Relaxed crystal structures

GaI3 (I222), relaxed in r2SCAN+D4:
{"group": "I222", "cell": {"a": 12.05, "b": 17.513, "c": 6.385}, "sites": [["Ga", "4e", 0.2594, 0, 0], ["Ga", "4g", 0, 0.1778, 0], ["I", "8k", 0.1232, 0.0852, 0.24], ["I", "8k", 0.3614, 0.0827, 0.7499], ["I", "8k", 0.1177, 0.2512, 0.7508]]}

GaGe2Br7 (C2/m), relaxed in r2SCAN+D4:
{"group": "C2/m", "cell": {"a": 12.293, "b": 17.82, "c": 8.145, "beta": 132.52}, "sites": [["Ge", "4g", 0, 0.1158, 0], ["Ge", "4i", 0.3216, 0, 0.1299], ["Ga", "4g", 0, 0.3141, 0], ["Br", "4i", -0.0388, 0, 0.2118], ["Br", "8j", 0.303, 0.1052, 0.3223], ["Br", "8j", 0.0008, 0.2303, 0.2289], ["Br", "8j", 0.2137, 0.3845, 0.2175]]}

GaGe2Br7 (P-1), relaxed in r2SCAN+D4:
{"group": "P-1", "cell": {"a": 8.083, "b": 9.121, "c": 11.042, "alpha": 117.09, "beta": 111.76, "gamma": 92.23}, "sites": [["Ga", "2i", 0.1993, 0.1773, 0.3653], ["Ge", "2i", 0.3335, 0.8533, 0.0406], ["Ge", "2i", 0.3971, 0.4044, 0.7699], ["Br", "2i", 0.0644, 0.3043, 0.5389], ["Br", "2i", 0.1006, 0.2635, 0.1885], ["Br", "2i", 0.1265, 0.8858, 0.2598], ["Br", "2i", 0.2365, 0.53, -0.0364], ["Br", "2i", 0.3485, 0.1118, 0.7483], ["Br", "2i", 0.4344, 0.7752, 0.836], ["Br", "2i", 0.5159, 0.2923, 0.523]]}

GaGe2IBr6 (P-1), relaxed in r2SCAN+D4:
{"group": "P-1", "cell": {"a": 8.184, "b": 9.309, "c": 11.276, "alpha": 118.17, "beta": 113.56, "gamma": 90.5}, "sites": [["Ga", "2i", 0.1803, 0.1833, 0.3719], ["Ge", "2i", 0.3404, 0.8556, 0.0506], ["Ge", "2i", 0.3942, 0.4006, 0.7727], ["Br", "2i", 0.0466, 0.2995, 0.5404], ["Br", "2i", 0.0859, 0.2808, 0.2068], ["Br", "2i", 0.1176, 0.8941, 0.2524], ["Br", "2i", 0.2491, 0.5364, -0.0194], ["Br", "2i", 0.3489, 0.0971, 0.7322], ["I", "2i", 0.4627, 0.763, 0.836], ["Br", "2i", 0.4999, 0.2985, 0.5379]]}

GaGe2Br4Cl3 (P-1), relaxed in r2SCAN+D4:
{"group": "P-1", "cell": {"a": 7.976, "b": 8.727, "c": 10.939, "alpha": 116.69, "beta": 111.93, "gamma": 91.29}, "sites": [["Ga", "2i", 0.1989, 0.1669, 0.3603], ["Ge", "2i", 0.3246, 0.8479, 0.0275], ["Ge", "2i", 0.4095, 0.402, 0.7691], ["Br", "2i", 0.0732, 0.3008, 0.5436], ["Br", "2i", 0.1088, 0.2781, 0.1946], ["Br", "2i", 0.1015, 0.8649, 0.2392], ["Cl", "2i", 0.2535, 0.5325, -0.0479], ["Cl", "2i", 0.3666, 0.1318, 0.7691], ["Cl", "2i", 0.4228, 0.7828, 0.8402], ["Br", "2i", 0.519, 0.2622, 0.5111]]}
